Relaxed structures: Pm-3m FeRh(100) on Fm-3m TiN(100)

1 cell of FeRh(100) on 1 of TiN(100), with [001] along [011]; the film is strained by +0.3% and +0.3% in the plane and −0.3% along its normal. The learned potential PET-MAD placed the film on the substrate, for up to three pairs of terminations. DFT then relaxed up to 6 Å on each side of the interface, with the rest of the substrate held and the rest of the film rigid, and the same atoms of each slab alone.

The interface (4 Fe, 6 N, 4 Rh and 6 Ti atoms), relaxed in r2SCAN+rVV10:
20
Lattice="2.9929 0 0 0 2.9929 0 0 0 36" pbc="T T F"
N 0.001 2.993 6.548
Ti 1.496 1.494 6.73
N 1.496 1.495 8.711
Ti 2.991 2.991 8.731
Ti 1.494 1.496 10.811
N 2.992 2.992 10.841
N 1.496 1.496 12.931
Ti 2.992 2.992 12.931
Ti 1.496 1.496 15.039
N 0 2.993 15.076
N 1.497 1.496 17.107
Ti 0 2.993 17.209
Fe 1.498 1.496 19.052
Rh 0.002 2.992 20.501
Fe 1.499 1.496 21.984
Rh 0.003 2.992 23.472
Fe 1.499 1.496 24.964
Rh 0.003 2.992 26.451
Fe 1.499 1.496 27.939
Rh 0.003 2.992 29.426

The strained slab of Pm-3m FeRh(100) alone (4 Fe and 4 Rh atoms), relaxed in r2SCAN+rVV10:
8
Lattice="2.9929 0 0 0 2.9929 0 0 0 24" pbc="T T F"
Fe 1.498 1.497 6.945
Rh 0.001 0 8.262
Fe 1.498 1.497 9.791
Rh 0.002 0 11.255
Fe 1.499 1.496 12.744
Rh 0.002 0 14.231
Fe 1.499 1.496 15.719
Rh 0.002 0 17.206
